Relaxed structures: I4/mcm Ni2B(110) on Fm-3m TiN(100)

3 cells of Ni2B(110) on 5 of TiN(100), with [001] along [001]; the film is strained by +1.3% and +0.9% in the plane and −0.6% along its normal. The learned potential PET-MAD placed the film on the substrate, for up to three pairs of terminations. DFT then relaxed up to 6 Å on each side of the interface, with the rest of the substrate held and the rest of the film rigid, and the same atoms of each slab alone.

The interface (24 B, 30 N, 48 Ni and 30 Ti atoms), relaxed in r2SCAN+rVV10:
132
Lattice="2.9929 2.9929 0 -8.9787 5.9858 0 0 0 38.4" pbc="T T F"
N -2.991 2.993 6.652
N 0.001 2.993 6.652
N -8.977 5.985 6.652
N -5.984 5.985 6.652
N -2.992 5.985 6.652
Ti -1.496 1.494 6.835
Ti -4.489 4.487 6.835
Ti -1.496 4.487 6.835
Ti -7.482 7.48 6.835
Ti -4.489 7.48 6.835
N -1.497 1.495 8.815
Ti -2.995 2.991 8.836
Ti -0.002 2.991 8.836
Ti 2.991 2.991 8.836
N -4.49 4.488 8.815
N -1.497 4.488 8.815
Ti -5.988 5.984 8.836
Ti -2.995 5.984 8.836
N -7.482 7.48 8.815
N -4.49 7.48 8.815
Ti -1.499 1.496 10.916
Ti 1.494 1.496 10.916
N -2.993 2.992 10.945
N 0 2.992 10.945
N 2.992 2.992 10.945
Ti -4.492 4.489 10.916
Ti -1.499 4.489 10.916
N -5.986 5.984 10.945
N -2.993 5.984 10.945
Ti -4.492 7.482 10.916
Ti -0.017 0.014 13.046
N 1.489 1.501 13.026
N -4.485 4.482 13.026
Ti -5.987 5.985 13.032
Ti -2.979 5.97 13.047
N -4.491 7.482 12.984
N -1.502 1.499 13.067
Ti -2.988 2.986 13.075
Ti -0.008 2.998 13.075
N -1.494 4.485 13.067
Ti -4.491 7.48 15.049
Ti 1.483 1.506 15.12
Ti -4.479 4.477 15.121
N -5.988 5.984 15.106
N -0.008 0.006 15.173
Ti -1.512 1.508 15.225
Ti -1.485 4.474 15.225
N -2.987 5.977 15.173
N -2.996 2.993 15.261
N 0 2.99 15.261
Ti -5.987 5.984 17.121
N -4.491 7.48 17.082
N -1.487 1.483 17.324
N -4.536 4.533 17.284
N -1.509 4.499 17.325
Ti -3.076 6.066 17.273
N -7.438 7.435 17.284
Ti -5.906 8.895 17.273
Ti 0.063 2.928 17.397
Ti -3.059 3.054 17.399
Ni -1.81 1.805 19.228
Ni -1.183 4.171 19.229
Ni -4.996 4.995 19.172
Ni -6.977 6.967 19.172
Ni -0.203 0.197 19.588
Ni -2.79 5.779 19.587
Ni 0.458 2.529 20.33
Ni -3.451 3.446 20.33
Ni -4.49 7.477 20.275
B -1.497 2.988 20.951
B -5.433 4.084 20.997
B 0 4.484 20.951
B -4.088 5.429 20.998
B -7.884 6.532 20.998
B -6.539 7.877 20.998
Ni -5.986 5.98 21.519
Ni -1.045 1.04 21.59
Ni -1.948 4.936 21.589
Ni 1.33 1.656 22.713
Ni -2.655 2.648 22.709
Ni -0.338 3.327 22.709
Ni -4.323 4.319 22.713
Ni -3.645 6.633 22.663
Ni -5.333 8.321 22.663
Ni -0.994 0.988 23.894
Ni -1.999 4.986 23.894
Ni -5.986 5.98 23.863
B -1.496 2.988 24.424
B -5.487 3.986 24.424
B 0 4.484 24.423
B -3.99 5.481 24.423
B -7.981 6.479 24.423
B -6.484 7.976 24.424
Ni 0.498 2.488 24.98
Ni -3.492 3.486 24.98
Ni -4.49 7.476 24.98
Ni -0.152 0.149 26.154
Ni -1.843 1.835 26.154
Ni -1.15 4.139 26.154
Ni -5.14 5.137 26.154
Ni -2.84 5.826 26.154
Ni -6.831 6.823 26.154
Ni 0.498 2.489 27.327
Ni -3.492 3.486 27.327
Ni -4.49 7.477 27.327
B -1.498 2.985 27.875
B -5.489 3.983 27.875
B 0 4.486 27.876
B -3.991 5.483 27.876
B -7.982 6.481 27.876
B -6.487 7.973 27.875
Ni -0.998 0.992 28.447
Ni -1.996 4.983 28.447
Ni -5.987 5.981 28.447
Ni 1.339 1.641 29.589
Ni -2.651 2.639 29.589
Ni -0.347 3.327 29.582
Ni -4.338 4.325 29.582
Ni -3.649 6.63 29.589
Ni -5.336 8.315 29.582
Ni -1.005 0.991 30.841
Ni -2.003 4.981 30.841
Ni -5.993 5.979 30.841
B -1.49 2.994 31.308
B -5.481 3.992 31.308
B -0.009 4.477 31.306
B -4 5.475 31.306
B -7.99 6.473 31.306
B -6.478 7.982 31.308
Ni 0.497 2.482 31.783
Ni -3.493 3.48 31.783
Ni -4.491 7.47 31.783

The strained slab of I4/mcm Ni2B(110) alone (24 B and 48 Ni atoms), relaxed in r2SCAN+rVV10:
72
Lattice="2.9929 2.9929 0 -8.9787 5.9858 0 0 0 25.6" pbc="T T F"
Ni -0.15 0.141 6.605
Ni -1.845 1.833 6.605
Ni -1.148 4.132 6.605
Ni -5.138 5.13 6.605
Ni -2.842 5.823 6.605
Ni -6.833 6.821 6.605
Ni 0.499 2.483 7.51
Ni -3.491 3.481 7.51
Ni -4.489 7.471 7.51
B -1.496 2.982 8.2
B -5.487 3.98 8.2
B 0 4.479 8.198
B -3.991 5.476 8.198
B -7.981 6.474 8.198
B -6.485 7.971 8.2
Ni -0.998 0.987 8.786
Ni -1.995 4.978 8.786
Ni -5.986 5.976 8.786
Ni 1.334 1.648 9.903
Ni -2.656 2.645 9.903
Ni -0.337 3.32 9.903
Ni -4.327 4.317 9.903
Ni -3.654 6.636 9.903
Ni -5.325 8.308 9.903
Ni -0.998 0.987 11.102
Ni -1.996 4.978 11.102
Ni -5.987 5.975 11.102
B -1.497 2.983 11.635
B -5.487 3.981 11.635
B 0 4.479 11.634
B -3.991 5.476 11.634
B -7.981 6.474 11.634
B -6.485 7.971 11.635
Ni 0.498 2.483 12.191
Ni -3.493 3.481 12.191
Ni -4.49 7.471 12.191
Ni -0.152 0.144 13.365
Ni -1.843 1.83 13.365
Ni -1.15 4.135 13.365
Ni -5.141 5.132 13.365
Ni -2.841 5.821 13.365
Ni -6.831 6.819 13.365
Ni 0.498 2.484 14.538
Ni -3.493 3.481 14.538
Ni -4.49 7.472 14.538
B -1.499 2.98 15.086
B -5.49 3.978 15.086
B -0.001 4.481 15.087
B -3.991 5.478 15.087
B -7.982 6.476 15.087
B -6.487 7.968 15.086
Ni -0.999 0.988 15.658
Ni -1.997 4.978 15.658
Ni -5.987 5.976 15.658
Ni 1.339 1.637 16.8
Ni -2.652 2.634 16.8
Ni -0.348 3.322 16.793
Ni -4.339 4.32 16.793
Ni -3.649 6.625 16.8
Ni -5.336 8.31 16.793
Ni -1.006 0.986 18.052
Ni -2.003 4.976 18.052
Ni -5.994 5.974 18.052
B -1.491 2.989 18.519
B -5.481 3.987 18.519
B -0.01 4.473 18.517
B -4 5.47 18.517
B -7.991 6.468 18.517
B -6.479 7.977 18.519
Ni 0.497 2.478 18.994
Ni -3.494 3.475 18.994
Ni -4.491 7.466 18.994

The interface (24 B, 30 N, 48 Ni and 30 Ti atoms), relaxed in r2SCAN+rVV10:
132
Lattice="2.9929 2.9929 0 -8.9787 5.9858 0 0 0 38.4" pbc="T T F"
N -2.991 2.993 6.659
N 0.001 2.993 6.659
N -8.977 5.985 6.659
N -5.984 5.985 6.659
N -2.992 5.985 6.659
Ti -1.496 1.494 6.841
Ti -4.489 4.487 6.841
Ti -1.496 4.487 6.841
Ti -7.482 7.48 6.841
Ti -4.489 7.48 6.841
N -1.497 1.495 8.822
Ti -2.995 2.991 8.842
Ti -0.002 2.991 8.842
Ti 2.991 2.991 8.842
N -4.49 4.488 8.822
N -1.497 4.488 8.822
Ti -5.988 5.984 8.842
Ti -2.995 5.984 8.842
N -7.482 7.48 8.822
N -4.49 7.48 8.822
Ti -1.499 1.496 10.922
Ti 1.494 1.496 10.922
Ti -4.492 4.489 10.922
Ti -1.499 4.489 10.922
Ti -4.492 7.482 10.922
N -2.993 2.992 10.952
N 0 2.992 10.952
N 2.992 2.992 10.952
N -5.986 5.984 10.952
N -2.993 5.984 10.952
N -4.497 4.495 13.005
N -1.492 4.483 13.007
N -1.492 1.489 13.055
N 1.495 1.496 13.084
Ti -2.983 2.982 13.055
Ti 0.007 2.984 13.051
Ti 2.99 2.993 13.109
Ti -5.997 5.995 13.054
Ti -3.004 5.994 13.052
N -4.498 7.489 13.055
N -2.989 2.987 15.137
Ti -4.517 4.515 15.093
Ti -1.465 4.455 15.098
N -2.999 5.99 15.13
Ti -1.488 1.487 15.195
Ti 1.489 1.503 15.248
N 0.003 2.986 15.235
N -5.995 5.994 15.236
Ti -4.503 7.492 15.192
N 2.99 2.994 15.274
N -4.477 4.476 17.127
N -1.515 4.505 17.132
Ti -2.935 5.926 17.134
Ti -3.053 3.05 17.163
N -1.54 1.538 17.34
N 1.495 1.497 17.29
N -4.452 7.443 17.321
Ti -0.009 0.008 17.379
Ti -5.923 5.922 17.535
Ti -0.063 3.054 17.602
Ni -3.848 6.84 19.136
Ni -2.206 2.205 19.225
Ni -7.459 7.459 19.172
B -0.318 1.947 19.947
B -4.175 2.915 19.855
B 1.045 3.31 19.947
B -2.916 4.178 19.855
B -6.857 5.61 19.958
B -5.612 6.857 19.957
Ni -4.859 4.859 20.211
Ni -0.939 3.93 20.291
Ni -5.893 8.886 20.356
Ni -2.571 5.564 21.34
Ni -4.258 7.251 21.532
Ni -1.56 1.559 21.559
Ni 0.753 2.24 21.623
Ni -3.224 3.226 21.625
Ni -6.588 6.588 21.665
Ni -0.924 3.918 22.691
Ni -4.9 4.9 22.656
Ni -5.907 8.899 22.74
B -0.445 1.909 23.303
B 1.084 3.438 23.302
B -2.894 4.455 23.251
B -6.915 5.369 23.297
B -1.461 5.888 23.253
B -5.369 6.915 23.298
Ni -2.429 2.431 23.836
Ni -3.398 6.391 23.809
Ni -7.404 7.404 23.853
Ni -0.767 0.765 25.003
Ni -0.074 3.07 25.002
Ni -4.065 4.067 25.002
Ni -1.765 4.756 25.003
Ni -5.755 5.753 25.003
Ni -5.062 8.058 25.002
Ni -2.417 2.416 26.176
Ni -3.414 6.407 26.176
Ni -7.405 7.404 26.176
B -0.421 1.917 26.732
B 1.076 3.414 26.733
B -2.915 4.412 26.733
B -6.905 5.41 26.733
B -1.418 5.908 26.732
B -5.409 6.905 26.732
Ni -0.92 3.912 27.289
Ni -4.911 4.91 27.289
Ni -5.909 8.9 27.289
Ni -1.575 1.578 28.462
Ni 0.736 2.26 28.463
Ni -3.255 3.258 28.463
Ni -2.572 5.569 28.462
Ni -6.563 6.567 28.462
Ni -4.253 7.248 28.463
Ni -0.918 3.914 29.592
Ni -4.909 4.912 29.592
Ni -5.907 8.903 29.592
B -0.42 1.919 30.185
B 1.077 3.415 30.185
B -2.913 4.412 30.185
B -6.904 5.41 30.185
B -1.418 5.91 30.185
B -5.409 6.908 30.185
Ni -2.413 2.416 30.841
Ni -3.41 6.406 30.841
Ni -7.401 7.404 30.841
Ni -0.761 0.764 31.77
Ni -0.076 3.072 31.77
Ni -4.066 4.07 31.77
Ni -1.758 4.754 31.77
Ni -5.749 5.752 31.77
Ni -5.064 8.06 31.77

The strained slab of I4/mcm Ni2B(110) alone (24 B and 48 Ni atoms), relaxed in r2SCAN+rVV10:
72
Lattice="2.9929 2.9929 0 -8.9787 5.9858 0 0 0 25.6" pbc="T T F"
Ni -2.375 2.375 6.595
Ni -3.372 6.365 6.595
Ni -7.363 7.363 6.595
B -0.367 2.047 7.1
B -4.358 3.045 7.1
B 0.947 3.362 7.095
B -3.043 4.359 7.095
B -7.034 5.357 7.095
B -5.355 7.035 7.1
Ni -0.009 0.009 7.531
Ni -1.006 4 7.531
Ni -4.997 4.998 7.531
Ni -1.573 1.571 8.766
Ni 0.744 2.252 8.822
Ni -3.246 3.249 8.822
Ni -2.57 5.561 8.766
Ni -6.561 6.559 8.766
Ni -4.244 7.24 8.822
Ni -0.914 3.908 9.923
Ni -4.904 4.905 9.923
Ni -5.902 8.896 9.923
B -0.436 1.907 10.504
B 1.086 3.43 10.506
B -2.905 4.427 10.506
B -6.895 5.425 10.506
B -1.433 5.898 10.504
B -5.424 6.896 10.504
Ni -2.418 2.419 11.068
Ni -3.415 6.409 11.068
Ni -7.406 7.407 11.068
Ni -0.765 0.764 12.229
Ni -0.072 3.068 12.229
Ni -4.063 4.066 12.229
Ni -1.763 4.755 12.229
Ni -5.754 5.752 12.229
Ni -5.06 8.056 12.229
Ni -2.415 2.415 13.402
Ni -3.413 6.405 13.402
Ni -7.403 7.403 13.402
B -0.419 1.916 13.958
B 1.078 3.413 13.959
B -2.913 4.411 13.959
B -6.904 5.408 13.959
B -1.416 5.906 13.958
B -5.407 6.904 13.958
Ni -0.919 3.911 14.515
Ni -4.909 4.908 14.515
Ni -5.907 8.899 14.515
Ni -1.573 1.577 15.688
Ni 0.737 2.259 15.689
Ni -3.253 3.256 15.689
Ni -2.57 5.568 15.688
Ni -6.561 6.565 15.688
Ni -4.251 7.247 15.689
Ni -0.916 3.913 16.819
Ni -4.907 4.911 16.819
Ni -5.905 8.901 16.819
B -0.419 1.918 17.412
B 1.079 3.414 17.411
B -2.911 4.411 17.411
B -6.902 5.409 17.411
B -1.416 5.909 17.412
B -5.407 6.906 17.412
Ni -2.411 2.415 18.067
Ni -3.409 6.405 18.067
Ni -7.399 7.403 18.067
Ni -0.759 0.762 18.996
Ni -0.074 3.071 18.996
Ni -4.065 4.068 18.996
Ni -1.756 4.753 18.996
Ni -5.747 5.75 18.996
Ni -5.062 8.059 18.996
